Relaxed structures from a DFT study of the etch step *NiF + *F → NiF2(g) (the Ni is an adatom, and takes F from the terrace) on NiAl(110) with 4.3 F per nm² on its terrace

They can include metastable forms and reference structures, such as a clean host or a free molecule. Learned potentials proposed many of the starting structures, and made any amorphous part.

A slab (Al32F5Ni33), relaxed in r2SCAN+rVV10 with the first 32 atoms held:
70
Lattice="11.4299 0 0 -5.7149 8.0822 0 0 0 20" pbc="T T F"
Al 1.429 0 6
Al 4.286 0 6
Al 7.144 0 6
Al 10.001 0 6
Ni 0 2.021 6
Ni 2.857 2.021 6
Ni 5.715 2.021 6
Ni 8.572 2.021 6
Al -1.429 4.041 6
Al 1.429 4.041 6
Al 4.286 4.041 6
Al 7.144 4.041 6
Ni -2.857 6.062 6
Ni 0 6.062 6
Ni 2.857 6.062 6
Ni 5.715 6.062 6
Ni 0 0 8.021
Ni 2.857 0 8.021
Ni 5.715 0 8.021
Ni 8.572 0 8.021
Al -1.429 2.021 8.021
Al 1.429 2.021 8.021
Al 4.286 2.021 8.021
Al 7.144 2.021 8.021
Ni -2.857 4.041 8.021
Ni 0 4.041 8.021
Ni 2.858 4.041 8.021
Ni 5.715 4.041 8.021
Al -4.286 6.062 8.021
Al -1.429 6.062 8.021
Al 1.429 6.062 8.021
Al 4.286 6.062 8.021
Al 1.428 0.001 9.96
Ni 5.732 1.956 9.995
Ni 8.557 1.959 9.993
Ni 0.019 2.052 10.03
Ni 2.838 2.052 10.03
Al -1.475 4.025 9.957
Al 4.333 4.024 9.958
Al 7.144 4.034 9.981
Al 1.431 8.028 10.037
Al -1.427 8.066 10.022
Al 4.284 8.067 10.022
Al 1.429 4.045 10.082
Ni -0.052 6.044 10.069
Ni 2.911 6.043 10.069
Ni -2.862 6.075 10.19
Ni 5.719 6.074 10.191
Ni 0.073 0.104 11.823
Ni 2.782 0.106 11.822
Ni 5.715 0.03 11.938
Ni 8.576 0.026 11.944
Ni 5.761 3.961 11.858
Ni 8.527 3.962 11.857
Ni -0.242 4.055 11.901
Ni 3.1 4.056 11.902
Al 1.428 5.989 12.044
Al 4.314 2.027 12.094
Al 7.146 1.992 12.116
Al 9.973 2.027 12.094
Al 1.428 2.072 12.354
Al -4.285 6.063 12.378
Al -1.524 5.995 12.486
Al 4.384 5.993 12.492
Ni 1.429 4.209 13.496
F -0.573 6.983 13.586
F 3.434 6.973 13.598
F -2.972 6.094 13.661
F 5.835 6.084 13.665
F 1.429 2.295 14.116

A slab (Al32F5Ni33), relaxed in r2SCAN+rVV10 with the first 32 atoms held:
70
Lattice="11.4299 0 0 -5.7149 8.0822 0 0 0 20" pbc="T T F"
Al 1.429 0 6
Al 4.286 0 6
Al 7.144 0 6
Al 10.001 0 6
Ni 0 2.021 6
Ni 2.857 2.021 6
Ni 5.715 2.021 6
Ni 8.572 2.021 6
Al -1.429 4.041 6
Al 1.429 4.041 6
Al 4.286 4.041 6
Al 7.144 4.041 6
Ni -2.857 6.062 6
Ni 0 6.062 6
Ni 2.857 6.062 6
Ni 5.715 6.062 6
Ni 0 0 8.021
Ni 2.857 0 8.021
Ni 5.715 0 8.021
Ni 8.572 0 8.021
Al -1.429 2.021 8.021
Al 1.429 2.021 8.021
Al 4.286 2.021 8.021
Al 7.144 2.021 8.021
Ni -2.857 4.041 8.021
Ni 0 4.041 8.021
Ni 2.858 4.041 8.021
Ni 5.715 4.041 8.021
Al -4.286 6.062 8.021
Al -1.429 6.062 8.021
Al 1.429 6.062 8.021
Al 4.286 6.062 8.021
Al -1.457 4.037 9.946
Al 1.438 0.014 9.989
Al 4.295 0.002 9.989
Ni 5.732 1.987 9.977
Ni 2.85 2.063 10.048
Al 4.329 4.036 9.972
Al 7.132 4.044 9.957
Ni -0.018 6.048 10.003
Al 1.429 8.048 10.014
Al 4.28 8.069 10.006
Ni 0.008 2.044 10.054
Ni 8.559 1.978 10.08
Al 1.424 4.041 10.112
Ni 2.878 6.02 10.072
Ni -2.87 6.096 10.102
Ni 5.711 6.084 10.201
Ni 0.044 0.114 11.831
Ni 2.88 0.113 11.834
Ni 8.518 4.047 11.773
Ni -0.274 4.044 11.923
Ni 3.114 4.045 11.929
Ni 5.795 3.951 11.863
Ni 2.845 7.963 11.854
Ni -0.028 8.058 11.896
Al 1.336 6.015 12.121
Al 4.371 2.008 12.158
Al 7.163 1.955 12.231
Al 9.925 2.025 12.213
Al 1.445 2.047 12.341
Al -1.469 6.096 12.284
Al -4.213 6.094 12.356
Al 4.423 5.964 12.521
F 8.574 1.922 13.531
Ni 1.395 4.172 13.5
F -2.806 6.144 13.608
F 3.533 6.985 13.62
F 5.938 6.117 13.65
F 1.434 2.255 14.105

A slab (Al32F5Ni33), relaxed in r2SCAN+rVV10 with the first 32 atoms held:
70
Lattice="11.4299 0 0 -5.7149 8.0822 0 0 0 20" pbc="T T F"
Al 1.429 0 6
Al 4.286 0 6
Al 7.144 0 6
Al 10.001 0 6
Ni 0 2.021 6
Ni 2.857 2.021 6
Ni 5.715 2.021 6
Ni 8.572 2.021 6
Al -1.429 4.041 6
Al 1.429 4.041 6
Al 4.286 4.041 6
Al 7.144 4.041 6
Ni -2.857 6.062 6
Ni 0 6.062 6
Ni 2.857 6.062 6
Ni 5.715 6.062 6
Ni 0 0 8.021
Ni 2.857 0 8.021
Ni 5.715 0 8.021
Ni 8.572 0 8.021
Al -1.429 2.021 8.021
Al 1.429 2.021 8.021
Al 4.286 2.021 8.021
Al 7.144 2.021 8.021
Ni -2.857 4.041 8.021
Ni 0 4.041 8.021
Ni 2.858 4.041 8.021
Ni 5.715 4.041 8.021
Al -4.286 6.062 8.021
Al -1.429 6.062 8.021
Al 1.429 6.062 8.021
Al 4.286 6.062 8.021
Al -1.461 4.052 9.949
Al 1.424 0.034 10.005
Ni 5.719 1.99 9.977
Ni 2.874 2.061 9.994
Al 7.138 4.031 9.957
Al 4.321 4.055 9.967
Al -1.433 8.078 9.984
Al 1.409 8.065 10.005
Al 4.305 8.081 10.003
Ni 8.588 1.971 10.135
Ni -0.021 2.064 10.06
Al 1.427 4.058 10.114
Ni 0 6.045 10.067
Ni 2.851 6.04 10.068
Ni -2.882 6.098 10.098
Ni 5.747 6.082 10.131
Ni 2.878 0.106 11.839
Ni 5.782 3.96 11.838
Ni 8.518 4.051 11.789
Ni 2.839 7.949 11.826
Ni 0.027 0.099 11.859
Ni -0.289 4.058 11.928
Ni 3.11 4.054 11.939
Ni -0.056 8.046 11.892
Al 1.493 2.101 12.1
Al 4.342 2.006 12.164
Al 7.106 1.951 12.213
Al 4.372 6.036 12.23
Al -1.529 6.092 12.285
Al -4.296 6.09 12.363
Al 1.376 6.072 12.361
Al 9.878 2.101 12.511
Ni 1.41 3.931 13.499
F -0.677 1.072 13.616
F 8.322 1.929 13.6
F -2.936 6.133 13.616
F 5.706 6.139 13.577
F 1.426 5.841 14.122

A slab (Al32F5Ni33, net moment 0.6 μB), relaxed in r2SCAN+rVV10 with the first 32 atoms held:
70
Lattice="11.4299 0 0 -5.7149 8.0822 0 0 0 20" pbc="T T F"
Al 1.429 0 6
Al 4.286 0 6
Al 7.144 0 6
Al 10.001 0 6
Ni 0 2.021 6
Ni 2.857 2.021 6
Ni 5.715 2.021 6
Ni 8.572 2.021 6
Al -1.429 4.041 6
Al 1.429 4.041 6
Al 4.286 4.041 6
Al 7.144 4.041 6
Ni -2.857 6.062 6
Ni 0 6.062 6
Ni 2.857 6.062 6
Ni 5.715 6.062 6
Ni 0 0 8.021
Ni 2.857 0 8.021
Ni 5.715 0 8.021
Ni 8.572 0 8.021
Al -1.429 2.021 8.021
Al 1.429 2.021 8.021
Al 4.286 2.021 8.021
Al 7.144 2.021 8.021
Ni -2.857 4.041 8.021
Ni 0 4.041 8.021
Ni 2.858 4.041 8.021
Ni 5.715 4.041 8.021
Al -4.286 6.062 8.021
Al -1.429 6.062 8.021
Al 1.429 6.062 8.021
Al 4.286 6.062 8.021
Al -1.462 4.052 9.948
Al 1.424 0.034 10.005
Ni 5.719 1.991 9.977
Ni 2.874 2.061 9.994
Al 7.138 4.032 9.957
Al 4.32 4.055 9.967
Al -1.433 8.078 9.984
Al 1.409 8.065 10.005
Al 4.306 8.081 10.003
Ni 8.589 1.972 10.134
Ni -0.022 2.063 10.06
Al 1.428 4.058 10.116
Ni -0.001 6.044 10.067
Ni 2.85 6.041 10.068
Ni -2.882 6.097 10.099
Ni 5.748 6.082 10.132
Ni 2.879 0.105 11.838
Ni 5.781 3.96 11.837
Ni 8.518 4.052 11.788
Ni 2.84 7.95 11.826
Ni 0.028 0.1 11.859
Ni -0.291 4.059 11.927
Ni 3.114 4.053 11.941
Ni -0.056 8.047 11.891
Al 1.493 2.101 12.098
Al 4.343 2.006 12.165
Al 7.106 1.952 12.213
Al 4.373 6.037 12.231
Al -1.529 6.092 12.286
Al -4.297 6.089 12.363
Al 1.376 6.073 12.357
Al 9.877 2.102 12.514
Ni 1.41 3.93 13.503
F -0.68 1.07 13.617
F 8.32 1.928 13.6
F -2.938 6.139 13.616
F 5.705 6.146 13.576
F 1.426 5.844 14.118

A slab (Al32F3Ni32), relaxed in r2SCAN+rVV10 with the first 32 atoms held:
67
Lattice="11.4299 0 0 -5.7149 8.0822 0 0 0 20" pbc="T T F"
Al 1.429 0 6
Al 4.286 0 6
Al 7.144 0 6
Al 10.001 0 6
Ni 0 2.021 6
Ni 2.857 2.021 6
Ni 5.715 2.021 6
Ni 8.572 2.021 6
Al -1.429 4.041 6
Al 1.429 4.041 6
Al 4.286 4.041 6
Al 7.144 4.041 6
Ni -2.857 6.062 6
Ni 0 6.062 6
Ni 2.857 6.062 6
Ni 5.715 6.062 6
Ni 0 0 8.021
Ni 2.857 0 8.021
Ni 5.715 0 8.021
Ni 8.572 0 8.021
Al -1.429 2.021 8.021
Al 1.429 2.021 8.021
Al 4.286 2.021 8.021
Al 7.144 2.021 8.021
Ni -2.857 4.041 8.021
Ni 0 4.041 8.021
Ni 2.858 4.041 8.021
Ni 5.715 4.041 8.021
Al -4.286 6.062 8.021
Al -1.429 6.062 8.021
Al 1.429 6.062 8.021
Al 4.286 6.062 8.021
Al 1.423 0.016 10.011
Al 4.285 0.001 10.023
Ni -0.005 2.05 9.986
Ni 5.718 1.992 9.991
Ni 2.859 2.05 9.998
Al -1.429 4.049 9.998
Al 4.296 4.043 10.023
Al 7.138 4.034 9.976
Al 1.424 4.05 10.038
Ni 2.863 6.037 10.008
Ni -0.01 6.063 10.011
Al 1.428 8.067 10.032
Al 4.295 8.074 10.005
Ni 8.574 1.988 10.077
Ni -2.872 6.093 10.106
Ni 5.737 6.062 10.118
Ni 8.541 4.051 11.789
Ni -0.012 0.104 11.877
Ni 2.831 0.113 11.872
Ni 5.776 3.938 11.865
Ni -0.063 4.061 11.924
Ni 2.889 4.053 11.93
Ni 2.905 7.951 11.879
Ni -0.012 8.063 11.933
Al 4.307 2.023 12.148
Al 1.404 2.082 12.142
Al 7.17 1.954 12.227
Al 9.969 2.034 12.235
Al 1.407 6.036 12.153
Al 4.347 6.023 12.241
Al -1.466 6.086 12.261
Al -4.273 6.104 12.358
F 8.551 2.005 13.534
F 5.747 6.032 13.571
F -2.872 6.074 13.595

A slab (Al32F3Ni32), relaxed in r2SCAN+rVV10 with the first 32 atoms held:
67
Lattice="11.4299 0 0 -5.7149 8.0822 0 0 0 20" pbc="T T F"
Al 1.429 0 6
Al 4.286 0 6
Al 7.144 0 6
Al 10.001 0 6
Ni 0 2.021 6
Ni 2.857 2.021 6
Ni 5.715 2.021 6
Ni 8.572 2.021 6
Al -1.429 4.041 6
Al 1.429 4.041 6
Al 4.286 4.041 6
Al 7.144 4.041 6
Ni -2.857 6.062 6
Ni 0 6.062 6
Ni 2.857 6.062 6
Ni 5.715 6.062 6
Ni 0 0 8.021
Ni 2.857 0 8.021
Ni 5.715 0 8.021
Ni 8.572 0 8.021
Al -1.429 2.021 8.021
Al 1.429 2.021 8.021
Al 4.286 2.021 8.021
Al 7.144 2.021 8.021
Ni -2.857 4.041 8.021
Ni 0 4.041 8.021
Ni 2.858 4.041 8.021
Ni 5.715 4.041 8.021
Al -4.286 6.062 8.021
Al -1.429 6.062 8.021
Al 1.429 6.062 8.021
Al 4.286 6.062 8.021
Al 7.152 0.004 10.003
Al 9.992 0.003 10.004
Ni 0 2.021 9.974
Ni 2.857 1.988 9.972
Ni 5.715 2.021 9.974
Ni 8.572 2.055 9.972
Al 1.438 4.039 10.003
Al 4.277 4.039 10.004
Al -1.427 4.057 10.025
Al 7.142 4.057 10.025
Ni -2.857 6.063 10.027
Al -4.287 8.068 10.025
Al -1.427 8.068 10.024
Ni 0.023 6.063 10.128
Ni 5.691 6.063 10.129
Ni 2.857 6.063 10.156
Ni -0.036 0.082 11.865
Ni 5.75 0.082 11.865
Ni 8.572 0.083 11.869
Ni 0.035 3.964 11.866
Ni 2.857 3.963 11.87
Ni 5.68 3.964 11.866
Ni -2.857 4.092 11.934
Ni -2.857 8.036 11.932
Al 1.448 1.988 12.127
Al 4.267 1.988 12.127
Al -1.448 2.057 12.127
Al 7.163 2.058 12.127
Al -1.391 6.064 12.263
Al 7.107 6.064 12.262
Al 1.447 6.063 12.384
Al 4.269 6.064 12.383
F 0.026 6.072 13.59
F 2.858 6.07 13.635
F 5.691 6.069 13.589

A slab (Al32F3Ni32), relaxed in r2SCAN+rVV10 with the first 32 atoms held:
67
Lattice="11.4299 0 0 -5.7149 8.0822 0 0 0 20" pbc="T T F"
Al 1.429 0 6
Al 4.286 0 6
Al 7.144 0 6
Al 10.001 0 6
Ni 0 2.021 6
Ni 2.857 2.021 6
Ni 5.715 2.021 6
Ni 8.572 2.021 6
Al -1.429 4.041 6
Al 1.429 4.041 6
Al 4.286 4.041 6
Al 7.144 4.041 6
Ni -2.857 6.062 6
Ni 0 6.062 6
Ni 2.857 6.062 6
Ni 5.715 6.062 6
Ni 0 0 8.021
Ni 2.857 0 8.021
Ni 5.715 0 8.021
Ni 8.572 0 8.021
Al -1.429 2.021 8.021
Al 1.429 2.021 8.021
Al 4.286 2.021 8.021
Al 7.144 2.021 8.021
Ni -2.857 4.041 8.021
Ni 0 4.041 8.021
Ni 2.858 4.041 8.021
Ni 5.715 4.041 8.021
Al -4.286 6.062 8.021
Al -1.429 6.062 8.021
Al 1.429 6.062 8.021
Al 4.286 6.062 8.021
Ni 0.005 2.037 9.979
Ni 2.86 2.04 9.98
Ni 5.713 1.986 9.976
Ni 8.573 1.976 10
Al -1.438 4.033 10.016
Al 4.298 4.038 10.011
Al 7.143 4.027 10.004
Al 1.424 4.051 10.021
Ni -0.029 6.052 9.999
Al -4.276 8.081 9.989
Al -1.434 8.071 10.011
Al 1.428 8.054 10.034
Al 4.293 8.064 10.05
Ni -2.876 6.052 10.127
Ni 2.892 6.054 10.102
Ni 5.725 6.061 10.174
Ni 8.541 0.036 11.944
Ni 0.092 0.086 11.861
Ni 2.847 0.079 11.861
Ni 5.729 3.943 11.873
Ni 8.548 3.933 11.868
Ni -0.028 4.048 11.923
Ni 2.884 4.032 11.891
Ni -0.039 8.042 11.919
Al -1.405 2.021 12.106
Al 4.29 2.012 12.138
Al 7.116 1.974 12.13
Al 1.441 2.073 12.131
Al 1.375 6.025 12.111
Al -1.454 6.048 12.255
Al -4.235 6.037 12.367
Al 4.38 5.978 12.407
F -2.811 6.052 13.589
F 5.856 6.136 13.616
F 3.288 6.696 13.583

A slab (Al32F3Ni32), relaxed in r2SCAN+rVV10 with the first 32 atoms held:
67
Lattice="11.4299 0 0 -5.7149 8.0822 0 0 0 20" pbc="T T F"
Al 1.429 0 6
Al 4.286 0 6
Al 7.144 0 6
Al 10.001 0 6
Ni 0 2.021 6
Ni 2.857 2.021 6
Ni 5.715 2.021 6
Ni 8.572 2.021 6
Al -1.429 4.041 6
Al 1.429 4.041 6
Al 4.286 4.041 6
Al 7.144 4.041 6
Ni -2.857 6.062 6
Ni 0 6.062 6
Ni 2.857 6.062 6
Ni 5.715 6.062 6
Ni 0 0 8.021
Ni 2.857 0 8.021
Ni 5.715 0 8.021
Ni 8.572 0 8.021
Al -1.429 2.021 8.021
Al 1.429 2.021 8.021
Al 4.286 2.021 8.021
Al 7.144 2.021 8.021
Ni -2.857 4.041 8.021
Ni 0 4.041 8.021
Ni 2.858 4.041 8.021
Ni 5.715 4.041 8.021
Al -4.286 6.062 8.021
Al -1.429 6.062 8.021
Al 1.429 6.062 8.021
Al 4.286 6.062 8.021
Ni -0.014 2.036 9.972
Ni 8.582 2.036 9.974
Al 1.414 4.042 10.003
Al 4.285 4.038 10.049
Al 7.163 4.045 9.997
Al -1.429 4.056 10.026
Ni -2.863 6.066 10.016
Ni 0.007 6.063 10.017
Al -4.294 8.078 10.006
Al -1.426 8.064 10.043
Al 1.435 8.077 10.005
Al 4.284 8.08 9.989
Ni 2.88 1.999 10.064
Ni 5.697 2.002 10.057
Ni 2.871 6.055 10.121
Ni 5.701 6.055 10.115
Ni 5.829 3.938 11.842
Ni -0.036 0.054 11.858
Ni 8.602 0.059 11.858
Ni 2.754 3.932 11.852
Ni -2.858 4.067 11.923
Ni -0.004 4.063 11.925
Ni -2.911 8.05 11.921
Ni 0.06 8.04 11.925
Al 1.359 1.983 12.108
Al 7.207 1.986 12.117
Al -1.432 2.052 12.129
Al -1.43 6.074 12.16
Al 1.458 6.055 12.243
Al 7.112 6.065 12.236
Al 4.301 1.891 12.27
Al 4.28 6.113 12.314
F 2.912 5.818 13.523
F 5.642 5.775 13.511
F 4.218 2.777 13.726

A slab (Al32F3Ni32), relaxed in r2SCAN+rVV10 with the first 32 atoms held:
67
Lattice="11.4299 0 0 -5.7149 8.0822 0 0 0 20" pbc="T T F"
Al 1.429 0 6
Al 4.286 0 6
Al 7.144 0 6
Al 10.001 0 6
Ni 0 2.021 6
Ni 2.857 2.021 6
Ni 5.715 2.021 6
Ni 8.572 2.021 6
Al -1.429 4.041 6
Al 1.429 4.041 6
Al 4.286 4.041 6
Al 7.144 4.041 6
Ni -2.857 6.062 6
Ni 0 6.062 6
Ni 2.857 6.062 6
Ni 5.715 6.062 6
Ni 0 0 8.021
Ni 2.857 0 8.021
Ni 5.715 0 8.021
Ni 8.572 0 8.021
Al -1.429 2.021 8.021
Al 1.429 2.021 8.021
Al 4.286 2.021 8.021
Al 7.144 2.021 8.021
Ni -2.857 4.041 8.021
Ni 0 4.041 8.021
Ni 2.858 4.041 8.021
Ni 5.715 4.041 8.021
Al -4.286 6.062 8.021
Al -1.429 6.062 8.021
Al 1.429 6.062 8.021
Al 4.286 6.062 8.021
Al 7.153 0.003 10.004
Al 9.99 0.003 10.003
Ni -0.001 2.019 9.974
Ni 2.857 1.987 9.972
Ni 5.717 2.022 9.973
Ni 8.572 2.056 9.972
Al 1.439 4.038 10.004
Al 4.276 4.038 10.003
Al -1.426 4.056 10.026
Al 7.142 4.059 10.025
Ni -2.855 6.063 10.029
Al -4.288 8.066 10.026
Al -1.425 8.069 10.025
Ni 0.024 6.062 10.129
Ni 5.687 6.063 10.129
Ni 2.855 6.062 10.156
Ni -0.04 0.08 11.866
Ni 5.754 0.082 11.868
Ni 8.573 0.084 11.87
Ni 0.037 3.963 11.867
Ni 2.858 3.96 11.871
Ni 5.678 3.964 11.867
Ni -2.858 4.092 11.933
Ni -2.854 8.034 11.932
Al 1.448 1.985 12.129
Al 4.268 1.986 12.127
Al -1.449 2.057 12.129
Al 7.163 2.057 12.129
Al -1.392 6.062 12.264
Al 7.104 6.064 12.26
Al 1.444 6.063 12.383
Al 4.266 6.062 12.385
F 0.017 6.067 13.59
F 2.854 6.074 13.635
F 5.69 6.064 13.59

A slab (Al32F3Ni32), relaxed in r2SCAN+rVV10 with the first 32 atoms held:
67
Lattice="11.4299 0 0 -5.7149 8.0822 0 0 0 20" pbc="T T F"
Al 1.429 0 6
Al 4.286 0 6
Al 7.144 0 6
Al 10.001 0 6
Ni 0 2.021 6
Ni 2.857 2.021 6
Ni 5.715 2.021 6
Ni 8.572 2.021 6
Al -1.429 4.041 6
Al 1.429 4.041 6
Al 4.286 4.041 6
Al 7.144 4.041 6
Ni -2.857 6.062 6
Ni 0 6.062 6
Ni 2.857 6.062 6
Ni 5.715 6.062 6
Ni 0 0 8.021
Ni 2.857 0 8.021
Ni 5.715 0 8.021
Ni 8.572 0 8.021
Al -1.429 2.021 8.021
Al 1.429 2.021 8.021
Al 4.286 2.021 8.021
Al 7.144 2.021 8.021
Ni -2.857 4.041 8.021
Ni 0 4.041 8.021
Ni 2.858 4.041 8.021
Ni 5.715 4.041 8.021
Al -4.286 6.062 8.021
Al -1.429 6.062 8.021
Al 1.429 6.062 8.021
Al 4.286 6.062 8.021
Al 7.179 0.012 9.969
Ni -0.024 1.999 9.966
Ni 5.703 2.037 10.036
Ni 8.581 2.059 9.978
Al 1.422 4.026 9.983
Al 4.282 4.05 10.021
Al -1.429 4.059 10.01
Al 7.144 4.06 10.028
Ni -2.851 6.079 10.048
Ni 5.701 6.059 10.015
Al -4.298 8.071 10.041
Al 4.281 8.072 10.011
Ni 2.877 1.982 10.051
Ni 0.03 6.07 10.107
Ni 2.839 6.055 10.119
Al -1.422 8.076 10.063
Ni 5.893 0.095 11.819
Ni 8.576 0.09 11.869
Ni 0.02 3.984 11.853
Ni 2.803 3.953 11.85
Ni -2.83 4.08 11.928
Ni 5.694 4.08 11.931
Ni 5.646 8.06 11.933
Ni -2.92 8.017 11.959
Al -1.432 2.041 12.134
Al 1.353 1.993 12.078
Al 7.187 2.106 12.124
Al 4.319 2.088 12.224
Al -1.39 6.034 12.191
Al 7.106 6.06 12.16
Al 4.224 6.049 12.264
Al 1.419 6.038 12.359
F -0.073 6.321 13.521
F 3.892 1.106 13.585
F 2.798 6.085 13.595

A slab (Al32F5Ni33, net moment 1.2 μB), relaxed in r2SCAN+rVV10 with the first 32 atoms held:
70
Lattice="11.4299 0 0 -5.7149 8.0822 0 0 0 20" pbc="T T F"
Al 1.429 0 6
Al 4.286 0 6
Al 7.144 0 6
Al 10.001 0 6
Ni 0 2.021 6
Ni 2.857 2.021 6
Ni 5.715 2.021 6
Ni 8.572 2.021 6
Al -1.429 4.041 6
Al 1.429 4.041 6
Al 4.286 4.041 6
Al 7.144 4.041 6
Ni -2.857 6.062 6
Ni 0 6.062 6
Ni 2.857 6.062 6
Ni 5.715 6.062 6
Ni 0 0 8.021
Ni 2.857 0 8.021
Ni 5.715 0 8.021
Ni 8.572 0 8.021
Al -1.429 2.021 8.021
Al 1.429 2.021 8.021
Al 4.286 2.021 8.021
Al 7.144 2.021 8.021
Ni -2.857 4.041 8.021
Ni 0 4.041 8.021
Ni 2.858 4.041 8.021
Ni 5.715 4.041 8.021
Al -4.286 6.062 8.021
Al -1.429 6.062 8.021
Al 1.429 6.062 8.021
Al 4.286 6.062 8.021
Ni 0.012 2.041 10.026
Ni 5.721 1.973 9.997
Ni 8.567 2.024 9.98
Al -1.443 4.04 10.008
Al 1.448 4.038 10.005
Al 4.303 4.027 9.993
Al 7.139 4.03 9.982
Ni 2.866 6.049 10.041
Al -4.307 8.069 10.009
Al -1.425 8.052 10.036
Al 1.433 8.066 10.036
Al 4.268 8.08 9.963
Ni 2.833 1.985 10.056
Ni -2.88 6.065 10.125
Ni 0.017 6.051 10.112
Ni 5.736 6.064 10.136
Ni 11.311 0.107 11.814
Ni 5.759 0.036 11.941
Ni 2.797 0.111 11.877
Ni 5.757 3.917 11.853
Ni 0.023 4.016 11.87
Ni 2.912 4.031 11.891
Ni 8.494 4.024 11.895
Ni 2.916 8.074 11.888
Al 4.294 2.034 12.078
Al 7.178 1.977 12.148
Al 9.95 2.074 12.121
Al -1.431 5.904 12.177
Al 4.3 6.035 12.194
Al 1.403 2.037 12.304
Al 1.516 6.066 12.294
Al 7.05 5.959 12.382
F -0.88 6.896 13.482
F -3.496 7.02 13.463
F 5.541 6.066 13.555
Ni 1.465 4.027 13.875
F 1.394 2.107 14.099
F 1.546 5.937 14.082

A slab (Al32F5Ni33, net moment 1.2 μB), relaxed in r2SCAN+rVV10 with the first 32 atoms held:
70
Lattice="11.4299 0 0 -5.7149 8.0822 0 0 0 20" pbc="T T F"
Al 1.429 0 6
Al 4.286 0 6
Al 7.144 0 6
Al 10.001 0 6
Ni 0 2.021 6
Ni 2.857 2.021 6
Ni 5.715 2.021 6
Ni 8.572 2.021 6
Al -1.429 4.041 6
Al 1.429 4.041 6
Al 4.286 4.041 6
Al 7.144 4.041 6
Ni -2.857 6.062 6
Ni 0 6.062 6
Ni 2.857 6.062 6
Ni 5.715 6.062 6
Ni 0 0 8.021
Ni 2.857 0 8.021
Ni 5.715 0 8.021
Ni 8.572 0 8.021
Al -1.429 2.021 8.021
Al 1.429 2.021 8.021
Al 4.286 2.021 8.021
Al 7.144 2.021 8.021
Ni -2.857 4.041 8.021
Ni 0 4.041 8.021
Ni 2.858 4.041 8.021
Ni 5.715 4.041 8.021
Al -4.286 6.062 8.021
Al -1.429 6.062 8.021
Al 1.429 6.062 8.021
Al 4.286 6.062 8.021
Al 7.142 0.013 10
Al 9.958 0.007 9.969
Ni 5.714 2.024 9.98
Al 1.48 4.022 9.959
Al 4.289 4.041 10
Al 7.123 4.044 10.01
Ni 2.833 6.059 10.016
Ni 5.698 6.078 10.022
Al -4.285 8.079 10.05
Al -1.407 8.074 10.001
Ni -0.011 2.023 10.108
Ni 2.858 2 10.055
Ni 8.585 2.044 10.07
Al -1.438 4.051 10.067
Ni 0.048 6.046 10.061
Ni -2.863 6.068 10.109
Ni 11.258 0.017 11.823
Ni 0.203 4.064 11.808
Ni 2.98 0.025 11.895
Ni 8.535 0.006 11.89
Ni 2.884 4.048 11.908
Ni 8.422 4.028 11.913
Ni 5.672 4.051 11.917
Ni 0.041 8.079 11.901
Al 4.329 2.024 12.115
Al 7.091 2.019 12.135
Al -1.339 6.078 12.135
Al 4.239 6.061 12.114
Al 1.466 1.972 12.214
Al 7.039 6.045 12.161
Al 9.953 2.018 12.288
Al 1.475 6.12 12.434
F -1.922 5.197 13.488
F -3.907 7.046 13.48
F -1.298 2.469 13.9
Ni 1.424 3.919 13.897
F 1.478 1.996 13.989
F 1.36 5.815 14.195

A slab (Al32F5Ni33, net moment 0.9 μB), relaxed in r2SCAN+rVV10 with the first 32 atoms held:
70
Lattice="11.4299 0 0 -5.7149 8.0822 0 0 0 20" pbc="T T F"
Al 1.429 0 6
Al 4.286 0 6
Al 7.144 0 6
Al 10.001 0 6
Ni 0 2.021 6
Ni 2.857 2.021 6
Ni 5.715 2.021 6
Ni 8.572 2.021 6
Al -1.429 4.041 6
Al 1.429 4.041 6
Al 4.286 4.041 6
Al 7.144 4.041 6
Ni -2.857 6.062 6
Ni 0 6.062 6
Ni 2.857 6.062 6
Ni 5.715 6.062 6
Ni 0 0 8.021
Ni 2.857 0 8.021
Ni 5.715 0 8.021
Ni 8.572 0 8.021
Al -1.429 2.021 8.021
Al 1.429 2.021 8.021
Al 4.286 2.021 8.021
Al 7.144 2.021 8.021
Ni -2.857 4.041 8.021
Ni 0 4.041 8.021
Ni 2.858 4.041 8.021
Ni 5.715 4.041 8.021
Al -4.286 6.062 8.021
Al -1.429 6.062 8.021
Al 1.429 6.062 8.021
Al 4.286 6.062 8.021
Al 1.42 0.004 10.021
Al 4.283 0.004 10.035
Al 7.171 0.001 9.984
Al 9.998 0.007 9.982
Ni 0.006 2.023 10.035
Ni 8.562 2.024 9.984
Al -1.447 4.04 10.003
Al 1.443 4.033 10.026
Al 4.295 4.037 9.986
Al 7.137 4.046 9.987
Ni 2.85 6.049 10.033
Ni 5.704 6.078 9.966
Ni 2.869 2.017 10.119
Ni 5.698 2.01 10.143
Ni 0.002 6.042 10.103
Ni -2.835 6.08 10.072
Ni 5.722 4.13 11.847
Ni 0.12 7.979 11.803
Ni 8.616 0.003 11.881
Ni 11.357 0.012 11.884
Ni -0.025 4.021 11.87
Ni 2.94 4.014 11.902
Ni 8.508 4.029 11.882
Ni -2.929 8.019 11.901
Al 9.953 2.046 12.121
Al 4.305 6.064 12.118
Al 7.097 6.077 12.106
Al 7.188 2.007 12.212
Al 1.366 2.006 12.267
Al -1.452 5.963 12.297
Al 1.507 6.049 12.302
Al 4.413 2.112 12.391
F 3.589 1.018 13.462
F 5.942 1.974 13.554
Ni 1.412 4.022 13.86
F -1.293 6.398 13.912
F 1.277 2.129 14.049
F 1.531 5.908 14.083
